Relaxed surfaces of CuGe2As3 (Cc)

Miller indices refer to the conventional cell with roughly a = 6.9 Å, b = 12.1 Å, c = 7.0 Å, beta = 109.4°. A slab's termination, or an adsorbate's site, needn't be the most stable one. Unless it was free, the lattice is the bulk crystal's, which may come from another functional.

A (001) slab with N added as an adsorbate (12 As, 4 Cu, 8 Ge and 1 N atoms), relaxed in RPBE with the first 15 atoms held:
25
Lattice="7.0069 0 0 3.5035 6.0906 0 0 0 25.0233" pbc="T T F"
Ge 2.245 0.915 5.495
Ge 5.707 2.886 6.109
Cu 9.244 5.007 6.433
As 4.466 0.884 6.713
As 8.138 2.921 6.685
As 4.589 5.052 6.706
Cu 4.695 1.014 9.137
Ge 8.188 3.063 9.208
Ge 4.816 5.092 9.217
As 6.962 0.999 9.995
As 3.608 2.993 9.975
As 7.14 5.148 10.069
Ge 7.162 0.999 12.534
Ge 3.528 3.028 12.526
Cu 7.041 5.077 12.455
As 5.943 3.102 13.229
As 9.323 5.083 13.334
As 2.486 0.953 13.406
Ge 5.881 3.072 15.77
Cu 2.71 0.963 15.869
Ge 9.592 4.796 15.858
N 4.548 1.856 16.382
As 8.273 2.806 16.66
As 4.948 5.117 16.806
As 4.627 0.283 17.245

A (13-1) slab (18 As, 6 Cu and 12 Ge atoms), relaxed in RPBE with the first 12 atoms held:
36
Lattice="8.1266 0 0 -2.0573 10.5227 0 0 0 21.7093" pbc="T T F"
Ge 2.077 0.521 10.41
Ge 6.141 0.541 10.381
Ge 0.12 4.131 10.441
Cu 4.048 4.079 10.423
Cu 2.008 7.585 10.425
Ge 6.206 7.62 10.468
As 4.104 1.815 11.243
As 6.057 5.193 11.196
As 2.157 5.31 11.209
As 4.017 8.682 11.222
As 0.041 1.755 11.328
As 0.117 8.733 11.327
Ge 2.032 2.899 6.83
Ge 0.015 6.347 6.819
Ge 2.05 9.909 6.901
Ge 3.998 6.348 7.157
Cu 6.054 2.923 7.695
Cu 6.099 9.863 7.658
As 2.055 0.559 7.897
As 6.129 0.559 7.888
As 0.01 4.031 7.944
As 6.117 7.512 7.934
As 3.977 4.021 7.991
As 1.946 7.606 8.01
Cu 0.001 1.771 13.732
Ge 6.163 5.249 13.739
Ge 2.035 5.26 13.728
Ge 4.07 8.793 13.745
Ge 4.139 1.765 13.788
Cu 0.06 8.692 13.758
As -1.907 9.976 14.157
As 2.013 2.884 14.552
As 2.016 9.912 14.639
As 6.178 2.912 14.678
As 0.028 6.435 14.725
As 4.096 6.431 14.722

A (13-1) slab (18 As, 6 Cu and 12 Ge atoms), relaxed in RPBE with the first 18 atoms held:
36
Lattice="8.1266 0 0 -2.0573 10.5227 0 0 0 21.7093" pbc="T T F"
As 0.028 6.435 5.735
As 4.096 6.431 5.738
As 6.178 2.912 5.782
As 2.016 9.912 5.82
As 2.013 2.884 5.907
As -1.907 9.976 6.302
Cu 0.001 1.771 6.727
Ge 4.139 1.765 6.671
Ge 6.163 5.249 6.72
Ge 2.035 5.26 6.732
Cu 0.06 8.692 6.701
Ge 4.07 8.793 6.714
As 0.041 1.755 9.131
As 0.117 8.733 9.132
As 4.104 1.815 9.216
As 4.017 8.682 9.237
As 6.057 5.193 9.264
As 2.157 5.31 9.25
Cu 4.048 4.078 10.017
Ge 0.118 4.162 10.036
Cu 2.016 7.584 10.037
Ge 6.168 7.604 10.009
Ge 2.094 0.547 10.075
Ge 6.122 0.529 10.114
As 0.001 4.04 12.528
As 3.966 4.024 12.457
As 6.1 7.519 12.539
As 1.928 7.616 12.452
As 2.049 0.569 12.583
As 6.114 0.563 12.602
Cu 6.043 2.929 12.771
Cu 6.091 9.871 12.811
Ge 3.978 6.349 13.287
Ge 2.029 2.914 13.644
Ge 2.036 9.909 13.589
Ge 0.002 6.354 13.653

A (13-1) slab with N added as an adsorbate (18 As, 6 Cu, 12 Ge and 1 N atoms), relaxed in RPBE with the first 22 atoms held:
37
Lattice="8.1266 0 0 -2.0573 10.5227 0 0 0 21.7093" pbc="T T F"
Ge 2.032 2.899 5.58
Ge 0.015 6.347 5.569
Ge 2.05 9.909 5.651
Ge 3.998 6.348 5.907
Cu 6.054 2.923 6.445
Cu 6.099 9.863 6.408
As 2.055 0.559 6.647
As 6.129 0.559 6.638
As 0.01 4.031 6.694
As 3.977 4.021 6.741
As 6.117 7.512 6.684
As 1.946 7.606 6.76
Ge 6.141 0.541 9.131
Ge 2.077 0.521 9.16
Ge 0.12 4.131 9.191
Cu 4.048 4.079 9.173
Cu 2.008 7.585 9.175
Ge 6.206 7.62 9.218
As 6.057 5.193 9.946
As 4.104 1.815 9.993
As 2.157 5.31 9.959
As 4.017 8.682 9.972
As 0.04 1.754 10.131
As 0.132 8.723 10.096
Ge 4.203 1.805 12.543
Cu 0.172 2.102 12.53
Ge 2.047 5.214 12.473
Ge 6.189 5.28 12.486
Cu 0.341 8.654 12.534
Ge 3.993 8.732 12.499
N 5.556 9.541 13.138
As 6.215 2.971 13.411
As 2.187 2.928 13.55
As 0.075 6.429 13.462
As 4.089 6.395 13.492
As 2.083 9.998 13.54
As -1.19 10.4 13.609

A (13-1) slab with N added as an adsorbate (18 As, 6 Cu, 12 Ge and 1 N atoms), relaxed in RPBE with the first 22 atoms held:
37
Lattice="8.1266 0 0 -2.0573 10.5227 0 0 0 21.7093" pbc="T T F"
Ge 2.032 2.899 5.58
Ge 0.015 6.347 5.569
Ge 2.05 9.909 5.651
Ge 3.998 6.348 5.907
Cu 6.054 2.923 6.445
Cu 6.099 9.863 6.408
As 2.055 0.559 6.647
As 6.129 0.559 6.638
As 0.01 4.031 6.694
As 3.977 4.021 6.741
As 6.117 7.512 6.684
As 1.946 7.606 6.76
Ge 6.141 0.541 9.131
Ge 2.077 0.521 9.16
Ge 0.12 4.131 9.191
Cu 4.048 4.079 9.173
Cu 2.008 7.585 9.175
Ge 6.206 7.62 9.218
As 6.057 5.193 9.946
As 4.104 1.815 9.993
As 2.157 5.31 9.959
As 4.017 8.682 9.972
As 0.021 1.766 10.135
As 0.121 8.741 10.103
Ge 1.959 5.931 12.307
Ge 4.173 1.494 12.516
Cu -0.313 1.882 12.523
Ge 6.073 5.158 12.457
Cu 0.611 8.294 12.519
Ge 4.349 8.807 12.477
N 0.86 0.612 13.491
As 5.934 2.93 13.529
As 4.13 6.486 13.453
As -1.375 9.355 13.46
As 2.315 9.765 13.484
As 1.958 2.029 13.737
As -0.015 6.173 13.665

A (13-1) slab (18 As, 6 Cu and 12 Ge atoms), relaxed in RPBE with the first 22 atoms held:
36
Lattice="8.1266 0 0 -2.0573 10.5227 0 0 0 21.7093" pbc="T T F"
Ge 2.032 2.899 5.58
Ge 0.015 6.347 5.569
Ge 2.05 9.909 5.651
Ge 3.998 6.348 5.907
Cu 6.054 2.923 6.445
Cu 6.099 9.863 6.408
As 2.055 0.559 6.647
As 6.129 0.559 6.638
As 0.01 4.031 6.694
As 3.977 4.021 6.741
As 6.117 7.512 6.684
As 1.946 7.606 6.76
Ge 6.141 0.541 9.131
Ge 2.077 0.521 9.16
Ge 0.12 4.131 9.191
Cu 4.048 4.079 9.173
Cu 2.008 7.585 9.175
Ge 6.206 7.62 9.218
As 6.057 5.193 9.946
As 4.104 1.815 9.993
As 2.157 5.31 9.959
As 4.017 8.682 9.972
As 0.054 1.742 10.162
As 0.132 8.736 10.172
Ge 4.151 1.763 12.538
Ge 2.047 5.264 12.477
Ge 6.162 5.251 12.489
Ge 4.087 8.8 12.49
Cu -0.009 1.773 12.553
Cu 0.064 8.684 12.588
As -1.899 9.975 12.979
As 2.029 2.886 13.299
As 2.04 9.916 13.408
As 6.165 2.926 13.457
As 0.037 6.41 13.495
As 4.104 6.44 13.477

A (221) slab (30 As, 10 Cu and 20 Ge atoms), relaxed in r2SCAN+rVV10 with the first 22 atoms held:
60
Lattice="6.8325 0 0 -1.1922 16.2039 0 0 0 25.6334" pbc="T T F"
Ge 3.633 12.514 10.89
As 0.342 15.634 11.058
Ge 4.88 8.816 11.37
As 1.37 11.924 11.506
Ge 6.004 5.072 11.775
As 2.525 8.222 11.807
Ge 0.282 1.244 12.053
As 3.662 4.358 12.09
Cu 0.23 13.757 12.434
As 4.781 0.616 12.496
Cu 1.391 10 12.821
As 4.864 13.139 12.946
Ge 2.513 6.199 13.242
As 6.054 9.319 13.41
Ge 3.76 2.5 13.723
As 0.25 5.608 13.859
Ge 3.692 14.96 14.127
As 1.405 1.906 14.159
Ge 4.802 11.133 14.405
As 1.349 14.247 14.442
Cu 5.943 7.442 14.786
As 2.468 10.505 14.848
Ge 2.539 14.253 7.271
As 0.502 0.641 7.442
As -0.199 4.757 7.425
As 0.212 13.255 7.739
Ge 2.909 0.417 7.932
As 1.078 9.395 8.006
As 2.048 5.643 8.33
Cu 3.193 10.041 8.477
Ge 6.357 2.614 8.556
Cu 4.584 5.331 8.656
As 3.959 2.281 9.006
Ge -0.893 14.995 9.055
Ge 0.456 11.374 9.313
Ge 1.33 7.58 9.64
As 3.599 14.548 9.559
As 4.904 10.732 9.788
Cu 2.67 4.062 9.979
As 5.778 6.879 10.119
Cu 3.644 0.288 10.406
As 0.513 3.256 10.697
As 3.73 6.83 15.309
Cu 0.518 3.803 15.361
Ge 1.491 0.006 15.729
As 5.062 3.025 15.695
Ge 1.591 12.352 16.146
As 4.751 15.526 16.247
Ge 2.511 8.67 16.502
As -0.804 11.71 16.487
Cu 4.401 1.033 16.746
Ge 3.83 4.818 16.765
As 0.17 7.97 16.835
Ge -0.257 5.449 17.11
Cu 4.508 13.367 17.096
As 1.69 3.685 17.5
As 2.32 1.182 17.727
Ge 6.034 9.9 18.233
As 2.848 12.169 18.246
As 3.489 9.76 18.496

A (021) slab (36 As, 12 Cu and 24 Ge atoms), relaxed in r2SCAN+rVV10 with the first 28 atoms held:
72
Lattice="8.8345 0 0 1.7935 13.5138 0 0 0 27.2284" pbc="T T F"
As 8.6 1.202 11.433
As 9.496 7.959 11.433
Ge 5.92 4.931 11.639
Ge 6.817 11.688 11.639
As 5.023 2.668 12.098
As 5.919 9.425 12.098
Ge 2.342 6.4 12.349
Ge 3.239 13.157 12.349
As 1.399 4.247 12.872
As 2.296 11.004 12.872
Ge 6.769 1.241 13.099
Ge 7.666 7.998 13.099
As 6.797 5.836 13.703
As 7.694 12.593 13.703
Ge 3.241 2.981 13.796
Ge 4.138 9.738 13.796
As 2.427 0.707 14.347
As 3.324 7.464 14.347
Cu 8.598 4.555 14.502
Cu 9.494 11.312 14.502
As 7.69 2.456 15.042
As 8.587 9.213 15.042
Cu 5.058 6.158 15.22
Cu 5.955 12.915 15.22
As 4.183 4.054 15.796
As 5.08 10.811 15.796
Ge 0.607 1.025 16.002
Ge 1.504 7.782 16.002
As 6.579 12.519 7.296
Ge 7.133 3.294 7.658
As 1.396 6.88 7.809
As 2.414 13.468 7.821
Ge 0.661 2.397 8.236
Ge 1.515 9.325 8.158
Ge 7.861 10.407 8.209
As 6.701 8.242 8.33
Ge 3.457 5.524 8.448
As 5.817 1.023 8.559
Ge 4.396 12.245 8.701
As 3.625 9.927 9.088
As 2.582 3.326 9.274
Ge 8.423 6.874 9.433
Ge 9.503 13.409 9.566
As 7.659 4.541 9.939
Cu 4.196 1.808 10.077
Cu 5.174 8.446 10.107
As 8.75 11.232 10.284
As 4.16 6.39 10.685
Cu 1.862 9.928 10.743
Cu 0.709 3.299 10.78
As 5.114 13.248 10.789
As 10.348 12.244 16.359
As 9.518 5.518 16.503
Ge 5.891 2.556 16.724
Ge 6.817 9.373 16.801
As 6.109 7.086 17.095
As 5.053 0.349 17.254
Ge 3.236 10.949 17.521
Ge 2.559 4.202 17.592
As 2.522 8.604 18.067
Ge 8.685 12.489 18.133
As 1.408 2.017 18.163
Cu 4.104 6.88 18.294
Ge 7.915 6.067 18.415
Cu 3.13 0.458 18.514
As 6.545 3.881 18.692
Cu 9.282 9.213 18.755
As 7.418 10.5 18.872
Cu 8.078 2.135 19.159
As 4.232 4.813 19.376
As 3.454 12.435 19.523
As 10.13 13.394 19.907

A (241) slab (36 As, 12 Cu and 24 Ge atoms), relaxed in r2SCAN+rVV10 with the first 28 atoms held:
72
Lattice="8.8345 0 0 0.898 15.2116 0 0 0 25.4956" pbc="T T F"
Ge 2.351 5.808 10.646
As 1.399 12.978 10.674
Ge 5.862 4.068 10.949
As 5.023 11.24 10.946
Ge 0.606 2.457 11.21
As 8.6 9.658 11.242
Cu 4.16 0.678 11.502
As 3.272 7.916 11.541
Cu 8.598 14.165 11.832
As 6.844 6.086 11.974
Ge 3.241 12.471 12.157
As 1.483 4.383 12.382
As 4.919 2.604 12.612
Ge 6.769 10.646 12.584
As 8.543 0.867 12.884
Ge 1.445 8.906 12.887
Ge 5.024 7.296 13.148
As 4.183 14.496 13.18
Cu 8.578 5.517 13.44
As 7.69 12.755 13.479
Cu 3.283 3.792 13.77
As 2.427 10.924 13.912
Ge 6.761 2.097 14.095
As 5.901 9.221 14.319
Ge 1.454 0.273 14.522
As 0.503 7.443 14.55
As 4.126 5.706 14.822
Ge 5.863 13.745 14.825
As 4.406 1.103 7.187
Ge 7.786 9.894 7.285
As 9.007 14.496 7.425
As 4.279 14.053 7.595
Ge 1.124 8.884 8.012
As 7.874 12.328 8.243
Ge 2.717 2.813 8.257
As 2.77 10.444 8.304
Cu 0.635 4.149 8.401
Cu 5.161 6.52 8.401
Ge 6.522 0.864 8.646
As 6.098 8.586 8.625
As 0.68 6.512 8.951
Ge 2.221 14.527 8.958
As 4.131 4.681 9.301
Ge 5.793 13.06 9.361
As 7.674 3.01 9.498
Cu 9.483 11.031 9.463
Cu 4.173 9.325 9.844
As 2.346 1.241 10.124
Ge 7.64 7.596 10.21
As 6.824 14.821 10.586
As 7.702 4.09 14.95
Ge 9.429 12.118 15.05
As 2.391 2.378 15.525
Cu 4.074 10.24 15.518
As 5.771 0.593 15.811
Cu 7.715 8.619 15.77
Ge 2.307 6.933 16.107
As 1.561 14.016 16.299
Ge 6.049 5.094 16.408
As 5.427 12.096 16.517
Ge 0.383 3.361 16.678
As 8.73 10.566 16.794
Cu 3.293 12.721 17.125
Cu 8.421 14.989 17.086
Ge 3.977 1.457 17.334
As 3.574 8.641 17.294
As 7.525 6.825 17.354
Ge 2.295 10.614 17.59
Ge 7.549 12.706 17.594
As 0.839 5.606 17.722
As 7.715 1.971 18.07
As 5.627 3.309 18.115

A (15-1) slab (30 As, 10 Cu and 20 Ge atoms), relaxed in r2SCAN+rVV10 with the first 24 atoms held:
60
Lattice="7.9068 0 0 1.943 15.1137 0 0 0 24.9259" pbc="T T F"
As 3.99 2.747 10.495
As 7.943 2.712 10.579
Ge 2.077 13.227 10.734
Cu 5.908 13.183 10.691
As 7.853 14.387 11.231
As 4.062 14.458 11.318
Cu 7.892 9.846 11.429
Ge 4.06 9.907 11.432
As 1.93 11.069 11.923
As 6.045 11.181 11.914
Ge 2.003 6.478 12.115
Ge 5.956 6.465 12.146
As 7.93 7.865 12.675
As 3.977 7.829 12.758
Ge 4.074 3.231 12.913
Cu 7.905 3.186 12.871
As 1.943 4.391 13.41
As 6.059 4.461 13.497
Cu 3.925 14.963 13.608
Ge 8 15.025 13.611
As 3.927 1.073 14.103
As 8.042 1.185 14.093
Ge 1.989 11.582 14.325
Ge 5.943 11.595 14.294
Ge 3.887 11.135 7.434
As 1.965 0.939 7.561
As 5.935 0.977 7.565
Cu 1.92 14.821 7.749
Ge 5.906 14.753 7.813
Ge 7.927 11.252 7.97
Ge 5.897 7.933 8.189
As 5.833 12.443 8.431
As 2.026 12.59 8.353
Ge 7.91 4.59 8.896
Cu 1.941 8.134 9.09
As 3.956 9.25 9.091
As 7.804 9.186 9.146
Cu 3.974 4.896 9.696
As 1.919 5.921 9.74
As 5.994 5.98 9.744
Ge 1.986 1.342 9.94
Ge 5.998 1.365 9.944
As 3.964 12.96 14.798
As 7.913 12.955 14.939
Cu 3.979 8.451 15.02
Ge 7.948 8.396 15.1
As 5.928 9.647 15.74
Cu 6.002 5.047 15.773
Ge 1.991 5.127 15.756
As 2.043 9.634 15.773
As 4.096 6.321 15.901
As 7.914 6.346 16.429
Ge 7.881 1.822 16.458
Ge 4.043 1.855 16.466
Ge 3.949 14.143 16.909
Cu 7.894 14.099 16.936
As 2.007 3.113 17.166
As 5.961 3.174 17.237
As 1.941 14.941 17.899
As 5.957 14.974 17.889

A (31-1) slab (30 As, 10 Cu and 20 Ge atoms), relaxed in r2SCAN+rVV10 with the first 24 atoms held:
60
Lattice="8.8345 0 0 3.5223 13.2113 0 0 0 25.3929" pbc="T T F"
As 8.175 2.779 10.742
Cu 2.883 7.773 10.811
Ge 1.171 1.122 10.93
As 9.978 9.319 10.923
Ge 9.117 4.906 11.533
Ge 10.855 11.487 11.539
As 7.335 6.63 11.612
As 9.035 13.17 11.629
As 4.668 3.743 12.223
Cu 8.178 8.702 12.301
Ge 6.495 2.083 12.412
As 6.542 10.359 12.384
As 3.758 7.489 12.973
Cu 7.301 12.483 13.042
As 2.04 0.818 13.154
Ge 5.589 5.833 13.161
Ge 2.917 2.986 13.77
Ge 4.7 9.616 13.764
As 11.753 11.34 13.843
As 9.931 4.669 13.86
Cu 0.239 0.201 14.532
As 9.086 8.453 14.454
As 7.438 1.858 14.615
Ge 2.078 6.793 14.643
As 10.802 10.265 6.991
As 8.257 7.575 7.827
Ge 3.191 8.423 7.86
As 6.562 0.94 8.117
Cu 11.249 12.22 8.144
As 5.361 4.815 8.228
As 7.231 11.388 8.395
Ge 10.394 6.795 8.612
Ge 9.067 9.772 8.691
Cu 6.643 3.039 8.965
As 2.78 1.866 9.219
Ge 6.534 6.552 9.296
Ge 4.604 0.261 9.36
As 4.865 8.405 9.579
Cu 4.039 3.779 9.913
As 3.78 12.236 10.014
Ge 5.694 10.643 10.132
As 2.344 5.406 10.309
As 8.167 12.166 15.232
Cu 8.233 3.947 15.344
As 6.552 5.651 15.401
Ge 10.002 10.523 15.357
Ge 5.639 1.08 16.019
As 5.662 9.379 16.023
As 3.787 2.834 16.1
Cu 4.512 5.024 16.32
Ge 7.545 7.722 16.391
As 5.023 12.958 16.557
As 3.11 6.731 16.801
Cu 3.555 8.952 16.953
Ge 1.697 2.046 17.111
Ge 6.83 11.296 17.206
Ge 11.703 12.63 17.418
As 8.587 3.267 17.646
As 10.76 10.459 17.665
As 7.018 1.394 18.144

A (100) slab (48 As, 16 Cu and 32 Ge atoms), relaxed in r2SCAN+rVV10 with the first 28 atoms held:
96
Lattice="6.8317 0 0 0 23.6874 0 0 0 27.0147" pbc="T T F"
As 5.773 4.953 12.505
As 2.357 6.891 12.505
As 5.773 16.797 12.505
As 2.357 18.734 12.505
As 2.291 2.915 12.631
As 5.707 8.928 12.631
As 2.291 14.759 12.631
As 5.707 20.772 12.631
As 5.786 0.916 12.695
As 2.371 10.928 12.695
As 5.786 12.76 12.695
As 2.371 22.771 12.695
Cu 1.182 0.993 13.375
Ge 4.658 2.944 13.374
Ge 1.242 8.9 13.374
Cu 4.598 10.851 13.375
Cu 1.182 12.837 13.375
Ge 4.658 14.788 13.374
Ge 1.242 20.743 13.374
Cu 4.598 22.695 13.375
Ge 1.206 4.95 13.507
Ge 4.622 6.893 13.507
Ge 1.206 16.794 13.507
Ge 4.622 18.737 13.507
As 1.237 0.969 15.724
As 4.653 10.875 15.724
As 1.237 12.812 15.724
As 4.653 22.719 15.724
Ge 5.68 16.787 7.868
Ge 2.264 18.744 7.868
As 0.069 14.715 9.145
As 3.485 20.816 9.145
As 3.464 0.959 9.226
As 6.83 2.947 9.219
As 3.414 8.897 9.219
As 0.048 10.885 9.226
As 3.458 12.808 9.198
As 0.042 22.723 9.198
As 3.534 16.893 9.399
As 0.118 18.638 9.399
As 3.445 5.016 9.736
As 0.03 6.828 9.736
Ge 2.261 2.935 10.144
Ge 5.676 8.909 10.144
Ge 2.347 14.834 10.106
Ge 5.763 20.697 10.106
Cu 5.716 4.837 10.162
Cu 2.3 7.006 10.162
Cu 5.869 16.625 10.242
Cu 2.454 18.906 10.242
Ge 5.745 1.016 10.26
Ge 2.33 10.828 10.26
Ge 5.71 12.833 10.261
Ge 2.294 22.698 10.261
As 4.549 14.898 15.831
As 1.133 20.633 15.831
As 4.592 2.979 15.87
As 1.21 4.999 15.941
As 4.626 6.845 15.941
As 1.176 8.865 15.87
As 1.222 16.921 15.919
As 4.638 18.61 15.919
Cu 3.458 4.907 16.56
Cu 0.043 6.936 16.56
Ge 0.082 14.862 16.604
Ge 3.498 20.669 16.604
Ge 0.11 2.946 16.655
Ge 3.526 8.898 16.655
Ge 3.516 12.826 16.72
Ge 0.1 22.705 16.72
Ge 3.496 0.938 16.78
Ge 0.08 10.905 16.78
Cu 3.416 16.742 16.861
Cu 0.001 18.789 16.861
Ge 2.54 15.419 18.907
Ge 5.956 20.112 18.907
As 3.557 4.888 18.951
As 0.141 6.955 18.951
As 0.066 15.306 19.025
As 3.482 20.225 19.025
As 0.113 2.878 19.092
As 3.529 8.965 19.092
As 3.555 13.127 19.131
As 3.839 17.461 19.101
As 0.423 18.07 19.101
As 0.139 22.404 19.131
As 3.509 0.827 19.186
As 0.093 11.017 19.186
Cu 5.89 13.13 19.243
Cu 2.474 22.401 19.243
Cu 5.85 0.809 19.296
Cu 2.434 11.035 19.296
Ge 5.824 4.966 20.011
Ge 2.408 6.878 20.011
Ge 2.435 2.937 20.139
Ge 5.851 8.907 20.139
